Relaxed crystal structures

BaRuOsO6 (P312), relaxed in r2SCAN:
{"group": "P312", "cell": {"a": 5.283, "c": 5.615}, "sites": [["Ba", "1a", 0, 0, 0], ["Ru", "1d", "1/3", "2/3", 0.5], ["Os", "1f", "2/3", "1/3", 0.5], ["O", "6l", 0.3857, 0.0028, 0.313]]}

Ba3Mn2Fe2O8 (P1), relaxed in r2SCAN:
{"group": "P1", "cell": {"a": 5.625, "b": 5.592, "c": 8.218, "alpha": 90.68, "beta": 90.08, "gamma": 88.87}, "sites": [["Ba", "1a", 0.05, 0.02, 0.47], ["Ba", "1a", 0.4934, 0.4751, 0.0908], ["Ba", "1a", 0.9939, 0.5194, 0.7781], ["Fe", "1a", 0.0193, -0.0102, 0.0186], ["Fe", "1a", 0.5103, 0.5172, 0.519], ["Mn", "1a", -0.0036, 0.4928, 0.266], ["Mn", "1a", 0.5253, 0.0148, 0.7674], ["O", "1a", 0.1426, 0.1937, 0.1777], ["O", "1a", 0.8944, 0.6992, 0.0907], ["O", "1a", 0.2642, 0.8599, 0.8842], ["O", "1a", 0.7774, 0.1621, 0.905], ["O", "1a", 0.6792, 0.7693, 0.622], ["O", "1a", 0.3649, 0.2923, 0.6571], ["O", "1a", 0.7329, 0.3634, 0.3835], ["O", "1a", 0.2593, 0.6284, 0.3872]]}

Ba3Mn2Fe2O8 (P1), relaxed in r2SCAN:
{"group": "P1", "cell": {"a": 5.855, "b": 7.587, "c": 5.732, "alpha": 89.81, "beta": 102.29, "gamma": 89.85}, "sites": [["Ba", "1a", 0.47, 0.09, 0.5], ["Ba", "1a", 0.9532, 0.4447, 0.3633], ["Ba", "1a", 0.1159, 0.7747, 0.886], ["Fe", "1a", 0.9438, 0.2106, 0.8926], ["Fe", "1a", 0.4985, 0.6349, 0.5429], ["Mn", "1a", 0.9419, 0.9283, 0.3508], ["Mn", "1a", 0.4263, 0.4054, 1.0017], ["O", "1a", 0.9718, 0.1172, 0.5973], ["O", "1a", 0.094, 0.0628, 0.1408], ["O", "1a", 0.4871, 0.4224, 0.3649], ["O", "1a", 0.5247, 0.6255, 0.8717], ["O", "1a", 0.6349, 0.2229, 0.9333], ["O", "1a", 0.7382, 0.7769, 0.4785], ["O", "1a", 0.0802, 0.4349, 0.9143], ["O", "1a", 0.2104, 0.7553, 0.4345]]}

Ba2CrOsO6 (P-6m2), relaxed in r2SCAN:
{"group": "P-6m2", "cell": {"a": 5.731, "c": 9.46}, "sites": [["Ba", "1c", "1/3", "2/3", 0], ["Ba", "1f", "2/3", "1/3", 0.5], ["Ba", "2g", 0, 0, 0.2236], ["Os", "2h", "1/3", "2/3", 0.363], ["Cr", "2i", "2/3", "1/3", 0.1329], ["O", "3k", 0.1786, 0.8214, 0.5], ["O", "3j", 0.8162, 0.1838, 0], ["O", "6n", 0.4978, 0.5022, 0.2508]]}
